Relaxed structures: P63/mmc PtSn(10-11) on Fm-3m NiO(100)

2 cells of PtSn(10-11) on 3 of NiO(100), with [2-1-1-3] along [01-3]; the film is strained by +0.5% and −4.7% in the plane and +2.7% along its normal. The learned potential PET-MAD placed the film on the substrate, for up to three pairs of terminations. DFT then relaxed up to 6 Å on each side of the interface, with the rest of the substrate held and the rest of the film rigid, and the same atoms of each slab alone.

The interface (54 Ni, 54 O, 16 Pt and 16 Sn atoms), relaxed in r2SCAN+rVV10:
140
Lattice="2.9364 5.8625 0 -5.8727 5.8625 0 0 0 43.2" pbc="T T F"
O -1.471 4.373 6.737
O 1.465 4.373 6.737
Ni -2.939 5.839 6.749
Ni -0.003 5.839 6.749
O -4.407 7.304 6.737
O -1.47 7.304 6.737
O 1.466 7.304 6.737
O -1.471 10.235 6.737
Ni -2.939 11.701 6.749
Ni -0.003 2.907 6.752
Ni -2.939 8.77 6.752
Ni -0.003 8.77 6.752
Ni -1.471 4.372 8.848
Ni 1.466 4.372 8.848
Ni -4.407 7.304 8.848
Ni -1.471 7.304 8.848
Ni 1.465 7.304 8.848
Ni -1.471 10.235 8.848
O -0.003 2.906 8.869
O -2.938 5.838 8.866
O -0.002 5.838 8.866
O -2.939 8.769 8.869
O -0.003 8.769 8.869
O -2.938 11.7 8.866
Ni -0.001 2.906 10.951
O -1.469 4.371 10.969
O 1.467 4.371 10.969
Ni -2.938 5.838 10.95
Ni -0.001 5.837 10.95
O -4.405 7.303 10.969
O -1.469 7.303 10.969
O 1.467 7.303 10.969
Ni -2.937 8.769 10.951
Ni -0.001 8.769 10.951
O -1.469 10.234 10.969
Ni -2.938 11.7 10.95
O 0 2.906 13.06
Ni -1.468 4.371 13.06
Ni 1.468 4.371 13.06
O -2.936 5.837 13.06
O 0 5.837 13.06
Ni -4.404 7.303 13.06
Ni -1.468 7.303 13.06
Ni 1.468 7.303 13.06
O -2.936 8.768 13.06
O 0 8.768 13.06
Ni -1.468 10.234 13.06
O -2.936 11.699 13.06
Ni 0 2.911 15.135
O -1.468 4.376 15.135
O 1.468 4.376 15.135
Ni -2.936 5.842 15.135
Ni 0 5.842 15.135
O -4.404 7.308 15.135
O -1.468 7.308 15.135
O 1.468 7.308 15.135
Ni -2.936 8.773 15.135
Ni 0 8.773 15.135
O -1.468 10.239 15.135
Ni -2.936 11.704 15.135
O 0 2.916 17.209
Ni -1.468 4.381 17.209
Ni 1.468 4.381 17.209
O -2.936 5.847 17.209
O 0 5.847 17.209
Ni -4.404 7.313 17.209
Ni -1.468 7.313 17.209
Ni 1.468 7.313 17.209
O -2.936 8.778 17.209
O 0 8.778 17.209
Ni -1.468 10.244 17.209
O -2.936 11.71 17.209
Ni -0.004 2.916 19.302
O -1.467 4.388 19.294
O 1.469 4.386 19.284
Ni -2.94 5.847 19.302
Ni 0 5.852 19.293
O -4.403 7.319 19.294
O -1.467 7.317 19.284
O 1.466 7.316 19.295
Ni -2.936 8.783 19.293
Ni 0.004 8.787 19.303
O -1.47 10.247 19.295
Ni -2.933 11.718 19.303
Ni 1.467 4.393 21.337
Ni -1.47 7.324 21.337
Ni -1.464 1.467 21.402
O 0.003 2.929 21.388
Ni -4.4 4.398 21.402
Ni -1.47 4.391 21.401
O -2.933 5.861 21.388
O 0.001 5.857 21.38
O 2.932 5.854 21.394
Ni -4.406 7.322 21.401
O -2.935 8.789 21.38
O -0.004 8.786 21.394
O -1.455 4.414 23.426
O 1.471 4.4 23.352
O -4.392 7.345 23.426
O -1.465 7.331 23.352
O 1.462 7.328 23.427
O -1.474 10.259 23.427
Ni -0.011 2.922 23.538
Ni -2.909 2.964 23.513
Ni -5.846 5.896 23.513
Ni -2.947 5.853 23.538
Ni 0.005 5.87 23.458
Ni -2.931 8.802 23.458
Pt 1.49 4.431 25.506
Pt -1.446 7.363 25.506
Sn -0.158 2.76 26.597
Sn -3.094 5.691 26.597
Pt -2.811 3.041 26.971
Pt -5.747 5.972 26.971
Sn 0.369 6.228 27.132
Sn -2.567 9.159 27.132
Pt -1.262 4.612 28.455
Pt -4.198 7.544 28.454
Sn -2.876 2.947 29.728
Sn -5.813 5.878 29.728
Pt 0.339 6.155 29.965
Pt -2.597 9.086 29.965
Sn 0.587 3.496 30.188
Sn -2.349 6.427 30.188
Pt -1.039 1.848 31.497
Pt -3.975 4.779 31.497
Sn 0.268 6.087 32.798
Sn -2.668 9.018 32.798
Pt 0.533 3.417 32.998
Pt -2.403 6.348 32.998
Sn -2.147 3.672 33.253
Sn -5.083 6.603 33.253
Pt 2.07 4.955 34.589
Pt -0.867 7.886 34.589
Sn 0.436 3.322 35.855
Sn -2.5 6.254 35.855
Pt -2.146 3.67 35.969
Pt -5.082 6.601 35.969
Sn 0.995 6.81 36.313
Sn -1.941 9.741 36.313

The strained slab of P63/mmc PtSn(10-11) alone (16 Pt and 16 Sn atoms), relaxed in r2SCAN+rVV10:
32
Lattice="2.9364 5.8625 0 -5.8727 5.8625 0 0 0 24" pbc="T T F"
Pt 1.462 4.387 6.648
Pt -1.475 7.319 6.648
Sn -0.171 2.755 7.673
Sn -3.107 5.686 7.673
Pt -2.802 3.047 8.044
Pt -5.738 5.978 8.044
Sn 0.376 6.232 8.175
Sn -2.56 9.163 8.175
Pt -1.259 4.641 9.525
Pt -4.196 7.572 9.525
Sn -2.875 2.987 10.797
Sn -5.811 5.918 10.797
Pt 0.344 6.191 11.015
Pt -2.593 9.123 11.015
Sn 0.594 3.53 11.245
Sn -2.342 6.462 11.245
Pt -1.043 1.893 12.549
Pt -3.979 4.824 12.549
Sn 0.264 6.131 13.85
Sn -2.672 9.063 13.85
Pt 0.529 3.462 14.05
Pt -2.407 6.393 14.05
Sn -2.151 3.717 14.305
Sn -5.087 6.648 14.305
Pt 2.066 5 15.64
Pt -0.87 7.931 15.64
Sn 0.432 3.367 16.906
Sn -2.504 6.298 16.906
Pt -2.15 3.715 17.021
Pt -5.086 6.646 17.021
Sn 0.991 6.855 17.365
Sn -1.945 9.786 17.365

The interface (54 Ni, 54 O, 16 Pt and 16 Sn atoms), relaxed in r2SCAN+rVV10:
140
Lattice="2.9364 5.8625 0 -5.8727 5.8625 0 0 0 43.2" pbc="T T F"
Ni -0.003 2.907 6.575
O -1.471 4.373 6.561
O 1.465 4.373 6.561
Ni -2.939 5.839 6.573
Ni -0.003 5.839 6.573
O -4.407 7.304 6.561
O -1.47 7.304 6.561
O 1.466 7.304 6.561
Ni -2.939 8.77 6.575
Ni -0.003 8.77 6.575
O -1.471 10.235 6.561
Ni -2.939 11.701 6.573
O -0.003 2.906 8.693
Ni -1.471 4.372 8.671
Ni 1.466 4.372 8.671
O -2.938 5.838 8.69
O -0.002 5.838 8.69
Ni -4.407 7.304 8.671
Ni -1.471 7.304 8.671
Ni 1.465 7.304 8.671
O -2.939 8.769 8.693
O -0.003 8.769 8.693
Ni -1.471 10.235 8.671
O -2.938 11.7 8.69
Ni -0.001 2.906 10.775
O -1.469 4.371 10.793
O 1.467 4.371 10.793
Ni -2.938 5.838 10.774
Ni -0.001 5.837 10.774
O -4.405 7.303 10.793
O -1.469 7.303 10.793
O 1.467 7.303 10.793
Ni -2.937 8.769 10.775
Ni -0.001 8.769 10.775
O -1.469 10.234 10.793
Ni -2.938 11.7 10.774
O 0 2.906 12.884
Ni -1.468 4.371 12.884
Ni 1.468 4.371 12.884
O -2.936 5.837 12.884
O 0 5.837 12.884
Ni -4.404 7.303 12.884
Ni -1.468 7.303 12.884
Ni 1.468 7.303 12.884
O -2.936 8.768 12.884
O 0 8.768 12.884
Ni -1.468 10.234 12.884
O -2.936 11.699 12.884
Ni 0 2.911 14.959
O -1.468 4.376 14.959
O 1.468 4.376 14.959
Ni -2.936 5.842 14.959
Ni 0 5.842 14.959
O -4.404 7.308 14.959
O -1.468 7.308 14.959
O 1.468 7.308 14.959
Ni -2.936 8.773 14.959
Ni 0 8.773 14.959
O -1.468 10.239 14.959
Ni -2.936 11.704 14.959
O 0 2.916 17.033
Ni -1.468 4.381 17.033
Ni 1.468 4.381 17.033
O -2.936 5.847 17.033
O 0 5.847 17.033
Ni -4.404 7.313 17.033
Ni -1.468 7.313 17.033
Ni 1.468 7.313 17.033
O -2.936 8.778 17.033
O 0 8.778 17.033
Ni -1.468 10.244 17.033
O -2.936 11.71 17.033
O -1.463 1.46 19.121
Ni 0.006 2.925 19.116
O -4.399 4.391 19.121
O -1.462 4.391 19.101
O 1.475 4.389 19.129
Ni -2.93 5.856 19.116
Ni 0.009 5.859 19.121
O -4.399 7.322 19.101
O -1.461 7.321 19.129
Ni -2.927 8.79 19.121
Ni 0.003 8.785 19.131
Ni -2.933 11.716 19.131
Ni -1.452 1.478 21.224
O 0.028 2.951 21.194
Ni -4.389 4.41 21.224
Ni -1.461 4.398 21.163
Ni 1.485 4.408 21.222
O 2.927 5.848 21.231
O -2.908 5.883 21.194
O 0.023 5.876 21.21
Ni -4.397 7.329 21.163
Ni -1.452 7.339 21.222
O -2.913 8.807 21.21
O -0.009 8.78 21.23
O -1.412 4.444 23.129
O -4.349 7.376 23.129
O -1.462 1.467 23.266
Ni -0.004 2.913 23.302
O -4.398 4.398 23.266
Ni -2.941 5.844 23.302
Ni 0.025 5.878 23.266
Ni -2.911 8.809 23.266
Ni -2.846 3.015 23.432
Ni -5.782 5.947 23.432
O 1.504 4.419 23.459
O -1.432 7.35 23.459
Sn 1.111 4.009 25.708
Sn -1.826 6.94 25.708
Pt -1.634 4.187 25.832
Pt -4.571 7.118 25.832
Sn -1.255 1.632 26.074
Sn -4.191 4.563 26.074
Pt 0.029 5.865 27.254
Pt -2.907 8.796 27.254
Sn -1.608 4.193 28.598
Sn -4.545 7.124 28.598
Pt -1.35 1.508 28.883
Pt -4.287 4.439 28.883
Sn 1.847 4.715 29.107
Sn -1.089 7.646 29.107
Pt 0.193 3.072 30.396
Pt -2.743 6.003 30.396
Sn 1.484 7.299 31.708
Sn -1.453 10.23 31.708
Pt 1.755 4.635 31.92
Pt -1.181 7.566 31.92
Sn -0.911 4.9 32.148
Sn -3.848 7.832 32.148
Pt -2.559 3.266 33.448
Pt -5.496 6.198 33.448
Sn 1.695 4.587 34.786
Sn -1.242 7.518 34.786
Pt -0.977 4.843 34.905
Pt -3.913 7.774 34.905
Sn -0.673 2.211 35.297
Sn -3.609 5.143 35.297
Pt 0.613 6.443 36.331
Pt -2.323 9.374 36.331

The strained slab of P63/mmc PtSn(10-11) alone (16 Pt and 16 Sn atoms), relaxed in r2SCAN+rVV10:
32
Lattice="2.9364 5.8625 0 -5.8727 5.8625 0 0 0 24" pbc="T T F"
Sn 1.17 4.05 6.645
Sn -1.766 6.981 6.645
Pt -1.57 4.246 6.977
Pt -4.506 7.177 6.977
Sn -1.216 1.66 7.097
Sn -4.153 4.591 7.097
Pt 0.066 5.892 8.359
Pt -2.87 8.824 8.359
Sn -1.575 4.228 9.675
Sn -4.512 7.159 9.675
Pt -1.307 1.55 9.927
Pt -4.244 4.482 9.927
Sn 1.892 4.759 10.141
Sn -1.044 7.691 10.141
Pt 0.245 3.126 11.444
Pt -2.691 6.057 11.444
Sn -1.394 1.496 12.746
Sn -4.33 4.427 12.746
Pt 1.814 4.695 12.957
Pt -1.122 7.626 12.957
Sn -0.852 4.96 13.185
Sn -3.788 7.891 13.185
Pt -2.5 3.326 14.486
Pt -5.437 6.258 14.486
Sn 1.754 4.647 15.824
Sn -1.183 7.578 15.824
Pt -0.918 4.903 15.942
Pt -3.854 7.834 15.942
Sn -0.614 2.271 16.334
Sn -3.55 5.203 16.334
Pt 0.672 6.503 17.368
Pt -2.264 9.434 17.368
